Relaxed structures: P4/mmm MnGa(110) on P-3m1 Sm2O2S(01-11)

2 cells of MnGa(110) on 2 of Sm2O2S(01-11), with [1-10] along [2-1-10]; the film is strained by +3.2% and −0.5% in the plane and −1.5% along its normal. The learned potential PET-MAD placed the film on the substrate, for up to three pairs of terminations. DFT then relaxed up to 6 Å on each side of the interface, with the rest of the substrate held and the rest of the film rigid, and the same atoms of each slab alone.

The interface (24 Ga, 24 Mn, 24 O, 12 S and 24 Sm atoms), relaxed in r2SCAN+rVV10:
108
Lattice="3.8919 0 0 0 15.0358 0 0 0 40.96" pbc="T T F"
O 0 3.267 6.674
O 1.946 10.785 6.674
Sm 1.944 2.297 7.215
S 1.947 7.441 7.215
Sm 3.89 9.815 7.215
S 0.002 14.959 7.215
Sm 3.891 5.283 7.605
Sm 1.945 12.801 7.605
O 1.946 4.319 8.281
O 0 11.837 8.281
O 1.948 1.729 9.372
O 0.002 9.246 9.372
Sm 0 0.71 10.021
Sm 1.946 8.228 10.021
S 3.89 6.01 10.253
S 1.944 13.528 10.253
Sm 1.947 3.784 10.42
Sm 0.002 11.302 10.42
O 0.002 2.792 11.076
O 1.948 10.31 11.076
O 0 0.251 12.226
O 1.946 7.769 12.226
Sm 0 6.726 12.96
Sm 1.946 14.244 12.96
S 1.946 4.533 13.117
S 0 12.051 13.117
Sm 0 2.341 13.274
Sm 1.946 9.858 13.274
O 1.946 1.298 14.008
O 0 8.816 14.008
O 0 6.258 15.238
O 1.946 13.775 15.238
Sm 1.946 5.215 15.972
Sm 0 12.733 15.972
S 0 3.022 16.13
S 1.946 10.54 16.13
Sm 1.946 0.83 16.287
Sm 0 8.347 16.287
O 1.946 7.305 17.021
O 0 14.823 17.021
O 1.997 4.761 18.224
O 3.842 12.279 18.224
Sm 0.051 3.723 18.926
Sm 1.896 11.241 18.926
S 1.952 1.531 19.114
S 3.887 9.049 19.114
Sm 2.01 6.867 19.271
Sm 3.829 14.385 19.271
O 0.074 5.837 19.946
O 1.873 13.355 19.946
O 0.133 3.249 21.155
O 1.816 10.767 21.155
Sm 2.032 2.261 21.927
Sm 3.808 9.779 21.926
S 3.712 0.03 22.179
Sm 0.235 5.353 22.182
S 2.129 7.548 22.179
Sm 1.713 12.871 22.182
O 2.211 4.348 22.842
O 3.63 11.866 22.841
Mn 3.054 0.305 24.658
Mn 2.792 7.823 24.659
Mn 2.717 4.132 24.78
Mn 3.128 11.65 24.78
Ga 0.95 2.198 24.932
Ga 1.004 9.717 24.931
Ga 0.793 6.021 25.141
Ga 1.161 13.539 25.141
Ga 2.905 2.223 26.778
Ga 2.941 9.741 26.778
Mn 1.01 0.403 26.883
Mn 0.906 4.076 26.881
Ga 2.82 6.017 26.881
Mn 0.944 7.921 26.883
Mn 1.047 11.594 26.88
Ga 3.026 13.535 26.881
Mn 2.934 0.384 28.834
Ga 0.968 2.245 28.79
Mn 2.897 4.116 28.827
Ga 0.954 6.01 28.783
Mn 2.912 7.902 28.834
Ga 0.987 9.763 28.79
Mn 2.949 11.634 28.827
Ga 1.001 13.528 28.783
Mn 0.977 0.371 30.736
Ga 2.923 2.251 30.736
Mn 0.977 4.13 30.736
Ga 2.923 6.009 30.736
Mn 0.977 7.889 30.736
Ga 2.923 9.768 30.736
Mn 0.977 11.648 30.736
Ga 2.923 13.527 30.736
Mn 2.923 0.371 32.663
Ga 0.977 2.251 32.663
Mn 2.923 4.13 32.663
Ga 0.977 6.009 32.663
Mn 2.923 7.889 32.663
Ga 0.977 9.768 32.663
Mn 2.923 11.648 32.663
Ga 0.977 13.527 32.663
Mn 0.977 0.371 34.589
Ga 2.923 2.251 34.589
Mn 0.977 4.13 34.589
Ga 2.923 6.009 34.589
Mn 0.977 7.889 34.589
Ga 2.923 9.768 34.589
Mn 0.977 11.648 34.589
Ga 2.923 13.527 34.589

The strained slab of P4/mmm MnGa(110) alone (24 Ga and 24 Mn atoms), relaxed in r2SCAN+rVV10:
48
Lattice="3.8919 0 0 0 15.0358 0 0 0 23.04" pbc="T T F"
Mn 2.925 0.402 6.618
Mn 2.925 4.161 6.618
Mn 2.925 7.92 6.618
Mn 2.925 11.679 6.618
Ga 0.979 2.281 6.673
Ga 0.979 6.04 6.673
Ga 0.979 9.799 6.673
Ga 0.979 13.558 6.673
Mn 0.979 0.402 8.648
Ga 2.925 2.281 8.603
Mn 0.979 4.161 8.648
Ga 2.925 6.04 8.603
Mn 0.979 7.92 8.648
Ga 2.925 9.799 8.603
Mn 0.979 11.679 8.648
Ga 2.925 13.558 8.603
Mn 2.925 0.402 10.586
Ga 0.979 2.281 10.553
Mn 2.925 4.161 10.586
Ga 0.979 6.04 10.553
Mn 2.925 7.92 10.586
Ga 0.979 9.799 10.553
Mn 2.925 11.679 10.586
Ga 0.979 13.558 10.553
Mn 0.979 0.402 12.483
Ga 2.925 2.281 12.483
Mn 0.979 4.161 12.483
Ga 2.925 6.04 12.483
Mn 0.979 7.92 12.483
Ga 2.925 9.799 12.483
Mn 0.979 11.679 12.483
Ga 2.925 13.558 12.483
Mn 2.925 0.402 14.41
Ga 0.979 2.281 14.41
Mn 2.925 4.161 14.41
Ga 0.979 6.04 14.41
Mn 2.925 7.92 14.41
Ga 0.979 9.799 14.41
Mn 2.925 11.679 14.41
Ga 0.979 13.558 14.41
Mn 0.979 0.402 16.336
Ga 2.925 2.281 16.336
Mn 0.979 4.161 16.336
Ga 2.925 6.04 16.336
Mn 0.979 7.92 16.336
Ga 2.925 9.799 16.336
Mn 0.979 11.679 16.336
Ga 2.925 13.558 16.336
